Relaxed structures: MgAl2S4 on MoTeS

In the stack, the two sheets are strained by up to about 3% to share a cell.

The stack (Al14Mg7Mo9S37Te9), relaxed in r2SCAN+rVV10:
76
Lattice="9.897 0 0 -4.9485 8.5711 0 0 0 29.7375" pbc="T T F"
Te 0.001 1.905 6.982
Te 3.296 1.901 6.975
Te 6.6 1.907 6.974
Te -1.65 4.765 6.982
Te 1.648 4.761 6.983
Te 4.945 4.765 6.978
Te -3.301 7.617 6.981
Te 0.002 7.616 6.979
Te 3.302 7.62 6.981
Mo 0.002 0.001 8.896
Mo 6.601 0.003 8.889
Mo -1.648 2.861 8.892
Mo 1.65 2.855 8.894
Mo 4.945 2.857 8.883
Mo 0 5.714 8.897
Mo 3.295 5.716 8.895
Mo 6.594 5.713 8.895
Mo -1.647 8.566 8.89
S 0 1.906 10.385
S 3.302 1.896 10.37
S 6.595 1.913 10.363
S -1.654 4.765 10.384
S 1.649 4.759 10.386
S 4.939 4.758 10.376
S -3.297 7.616 10.385
S 0.009 7.621 10.377
S 3.3 7.624 10.384
S 0.307 0.169 13.777
S 6.67 1.388 13.803
S 3.137 2.628 13.801
S -0.394 3.842 13.774
S 5.972 5.069 13.792
S 2.431 6.292 13.781
S -1.113 7.519 13.791
Al 4.546 0.986 14.712
Al 1.012 2.21 14.705
Al 7.385 3.436 14.709
Al 3.846 4.665 14.714
Al 0.31 5.884 14.705
Al -3.229 7.11 14.713
Al 3.14 8.329 14.708
S 4.547 0.99 16.872
S 1.012 2.206 16.865
S 7.384 3.434 16.869
S 3.848 4.662 16.873
S 0.315 5.884 16.865
S -3.225 7.103 16.872
S 3.142 8.333 16.868
Mg 0.318 0.164 18.227
Mg 6.673 1.389 18.228
Mg 3.122 2.621 18.227
Mg -0.394 3.845 18.227
Mg 5.97 5.062 18.247
Mg 2.437 6.298 18.236
Mg -1.099 7.525 18.225
S 2.434 0.574 19.615
S 8.795 1.801 19.61
S 5.257 3.022 19.615
S 1.722 4.253 19.614
S -1.805 5.48 19.614
S 4.554 6.702 19.616
S 1.015 7.924 19.614
Al 2.431 0.578 21.773
Al 8.793 1.803 21.768
Al 5.259 3.026 21.773
Al 1.723 4.251 21.773
Al -1.811 5.477 21.773
Al 4.552 6.701 21.774
Al 1.015 7.925 21.773
S 0.31 0.17 22.702
S 6.672 1.394 22.703
S 3.137 2.619 22.707
S -0.398 3.844 22.703
S 5.965 5.067 22.706
S 2.431 6.293 22.704
S -1.104 7.517 22.709
